Relaxed structures: In0.125Ga0.875As0.9375Sb0.0625/In0.5Ga0.5P on GaAs(001)

Each layer is strained to the substrate's lattice, and an alloy is one quasirandom cell.

Bulk In0.125Ga0.875As0.9375Sb0.0625, strained in its (001) plane (15 As, 14 Ga, 2 In and 1 Sb atoms), relaxed in r2SCAN+rVV10:
32
Lattice="7.9917 0 0 0 7.9917 0 0 0 11.623" pbc="T T T"
Ga 0.02 4.011 0.694
Ga 0.016 7.973 0.698
Ga 3.98 4.099 0.783
Ga 3.978 7.888 0.783
As 6.004 4.099 2.097
As 6.01 7.887 2.12
As 1.996 4.01 2.183
As 1.981 7.978 2.205
Ga 2.017 2.013 3.619
In 5.971 2.011 3.61
Ga 1.999 5.98 3.63
Ga 5.991 5.978 3.624
As 7.988 5.905 4.998
As 0.09 2.094 5.085
As 3.996 5.992 5.084
As 3.906 1.992 5.174
Ga 0.016 4.035 6.536
In 0.013 7.961 6.536
Ga 3.981 4.01 6.559
Ga 3.98 7.971 6.567
As 1.983 4.03 7.989
As 6.01 4.014 7.966
As 2.071 7.965 8.074
As 5.919 7.973 8.051
Ga 1.932 2.018 9.392
Ga 6.062 2.014 9.388
Ga 2.008 5.979 9.47
Ga 5.981 5.976 9.469
As 0.002 1.996 10.888
Sb 3.997 2.011 10.925
As 0.013 5.992 10.873
As 3.981 5.98 10.898

A superlattice of the two layers (23 As, 33 Ga, 15 In, 24 P and 1 Sb atoms), relaxed in r2SCAN:
96
Lattice="7.9917 0 0 0 7.9917 0 0 0 34.4306" pbc="T T T"
Ga 0.003 4.023 0.732
Ga 3.995 4.023 0.714
Ga 0.002 7.952 0.734
Ga 3.995 7.95 0.731
As 5.977 4.078 2.102
As 5.99 7.899 2.13
As 2.021 4.012 2.154
As 2.004 7.971 2.181
Ga 2.023 2.013 3.593
In 5.973 2.007 3.63
Ga 2.026 5.976 3.608
Ga 5.964 5.972 3.606
As 7.99 5.903 4.957
As 0.105 2.095 5.077
As 3.995 5.992 5.092
As 3.898 1.992 5.173
Ga 0.021 4.044 6.519
In 0.016 7.952 6.515
Ga 3.981 4.01 6.557
Ga 3.977 7.972 6.567
As 1.982 4.034 7.982
As 6.015 4.018 7.956
As 5.925 7.973 8.042
As 2.067 7.963 8.068
Ga 1.932 2.02 9.383
Ga 6.065 2.018 9.379
Ga 2.009 5.979 9.468
Ga 5.984 5.978 9.466
As 0.004 2 10.878
Sb 3.998 2.017 10.919
As 0.017 5.992 10.872
As 3.981 5.98 10.899
Ga 0.025 4.01 12.314
Ga 0.022 7.979 12.312
Ga 3.98 4.102 12.414
Ga 3.977 7.891 12.401
As 6.013 4.103 13.72
As 6.017 7.888 13.729
As 1.989 4.006 13.818
As 1.978 7.987 13.827
In 5.975 2.006 15.221
Ga 6.008 5.987 15.241
Ga 2.012 2.01 15.268
Ga 1.984 5.988 15.251
As 7.988 5.929 16.65
As 0.069 2.083 16.732
As 3.998 6.001 16.664
As 3.926 1.987 16.795
Ga 3.992 4.036 18.139
Ga 7.989 4.036 18.167
Ga 3.993 7.947 18.174
In 7.985 7.972 18.233
P 2.003 4.027 19.446
P 5.98 4.081 19.489
P 5.863 7.898 19.625
P 2.121 7.978 19.584
In 5.947 2.036 21.014
In 2.049 2.05 21.022
Ga 5.944 5.947 20.977
In 2.033 5.956 21.063
P 7.857 5.988 22.365
P -0.001 1.992 22.48
P 4.121 5.882 22.496
P 4.002 2.113 22.619
Ga 4.041 4.037 23.973
In 7.95 4.028 23.956
In 7.941 7.949 23.96
In 4.035 7.957 23.965
P 2.104 4.104 25.323
P 5.888 3.998 25.444
P 1.993 7.878 25.443
P 5.988 0.004 25.563
In 2.036 2.032 26.797
Ga 5.951 2.038 26.814
Ga 2.038 5.95 26.79
Ga 5.96 5.96 26.802
P 0.001 5.878 28.049
P 7.88 2.117 28.153
P 4.002 5.983 28.174
P 4.105 1.997 28.282
Ga 7.948 4.033 29.522
Ga 4.042 7.951 29.547
In 7.953 7.961 29.49
Ga 4.031 4.025 29.55
P 2.086 0.011 30.845
P 1.987 3.987 30.779
P 5.997 4.107 30.925
P 5.915 7.878 30.993
In 2.005 5.978 32.32
In 2.012 2.015 32.363
In 5.984 2.011 32.375
Ga 5.982 5.978 32.399
P 4.059 5.982 33.798
P 7.926 5.989 33.79
P 0.006 1.992 33.907
P 3.994 1.996 33.918
